Relaxed point defects in HfNBr (R-3m)

Each is one defect in a periodic cell, named by the atoms that it adds and removes. Nearby atoms may have rearranged, and its site needn't be the most stable one. Unless it was free, the lattice is the bulk crystal's, which may come from another functional.

Se in place of one Br atom (Br15Hf16N16Se, charge +1, atomic moments summing to 1.4 μB), relaxed in r2SCAN+rVV10:
48
Lattice="1.8014 9.3604 0 9.0071 -3.1201 0 1.8014 -1.04 -9.7738" pbc="T T T"
Br 10.848 -2.123 -8.168
Br 9.009 1.047 -8.154
Br 7.184 4.228 -8.171
Br 10.829 4.162 -8.151
Se 5.512 7.324 -8.189
Br 7.237 -2.068 -8.15
Br 5.424 1.073 -8.146
Br 3.603 4.183 -8.15
Hf 5.413 -1.035 -6.186
Hf 9.009 -1.039 -6.176
Hf 3.606 2.082 -6.19
Hf 7.204 2.084 -6.176
Hf 10.798 2.076 -6.182
Hf 5.381 5.209 -6.168
Hf 9.011 5.203 -6.189
Hf 3.592 8.301 -6.158
N 3.6 -0.012 -5.766
N 1.808 3.114 -5.76
N 5.399 3.122 -5.751
N 9.002 3.133 -5.759
N 7.2 6.244 -5.764
N 9.002 -3.119 -5.749
N 7.217 0.008 -5.745
N 3.583 6.233 -5.731
N 5.401 -1.046 -4.028
N 9.01 -1.045 -4.03
N 3.605 2.055 -4.038
N 7.201 2.078 -4.031
N 10.792 2.07 -4.03
N 5.401 5.201 -4.022
N 8.993 5.205 -4.033
N 3.599 8.314 -4.02
Hf 9 -3.12 -3.599
Hf 3.599 -0.01 -3.59
Hf 7.209 -0.002 -3.599
Hf 1.799 3.111 -3.605
Hf 5.402 3.114 -3.603
Hf 8.996 3.115 -3.602
Hf 3.588 6.229 -3.589
Hf 7.2 6.239 -3.59
Br 7.204 -2.084 -1.629
Br 1.794 1.035 -1.635
Br 5.402 1.023 -1.634
Br 9.005 1.02 -1.634
Br 3.604 4.14 -1.642
Br 7.197 4.154 -1.633
Br 1.795 7.279 -1.632
Br 5.404 7.27 -1.629

Se in place of one Br atom (Br15Hf16N16Se, atomic moments summing to 0.7 μB), loosely relaxed in r2SCAN+rVV10:
48
Lattice="1.8014 9.3604 0 9.0071 -3.1201 0 1.8014 -1.04 -9.7738" pbc="T T T"
Br 7.173 -2.074 -8.157
Br 10.799 -2.052 -8.152
Br 5.38 1.013 -8.162
Br 9.008 1.049 -8.153
Br 3.604 4.186 -8.165
Br 7.214 4.161 -8.152
Br 10.813 4.162 -8.164
Se 5.317 7.254 -8.129
Hf 5.398 -1.048 -6.163
Hf 9.008 -1.04 -6.176
Hf 3.607 2.092 -6.18
Hf 7.204 2.082 -6.177
Hf 10.807 2.081 -6.17
Hf 5.416 5.233 -6.197
Hf 9.021 5.199 -6.177
Hf 3.632 8.313 -6.201
N 9.01 -3.115 -5.76
N 1.803 3.125 -5.752
N 5.407 3.123 -5.763
N 9.009 3.121 -5.752
N 3.617 0.022 -5.743
N 7.206 0.003 -5.747
N 3.582 6.229 -5.739
N 7.235 6.239 -5.737
N 5.402 -1.047 -4.02
N 9.009 -1.042 -4.032
N 3.606 2.085 -4.031
N 7.206 2.078 -4.032
N 10.804 2.075 -4.018
N 5.409 5.209 -4.03
N 9.021 5.192 -4.025
N 3.618 8.312 -4.031
Hf 9.019 -3.127 -3.618
Hf 3.601 -0.001 -3.602
Hf 7.207 -0.003 -3.608
Hf 1.801 3.119 -3.605
Hf 5.404 3.127 -3.62
Hf 9.008 3.114 -3.606
Hf 3.607 6.239 -3.605
Hf 7.209 6.232 -3.598
Br 7.212 -2.092 -1.635
Br 1.806 1.038 -1.639
Br 5.405 1.03 -1.635
Br 9.012 1.037 -1.626
Br 3.607 4.148 -1.632
Br 7.213 4.146 -1.633
Br 1.805 7.275 -1.628
Br 5.416 7.275 -1.627
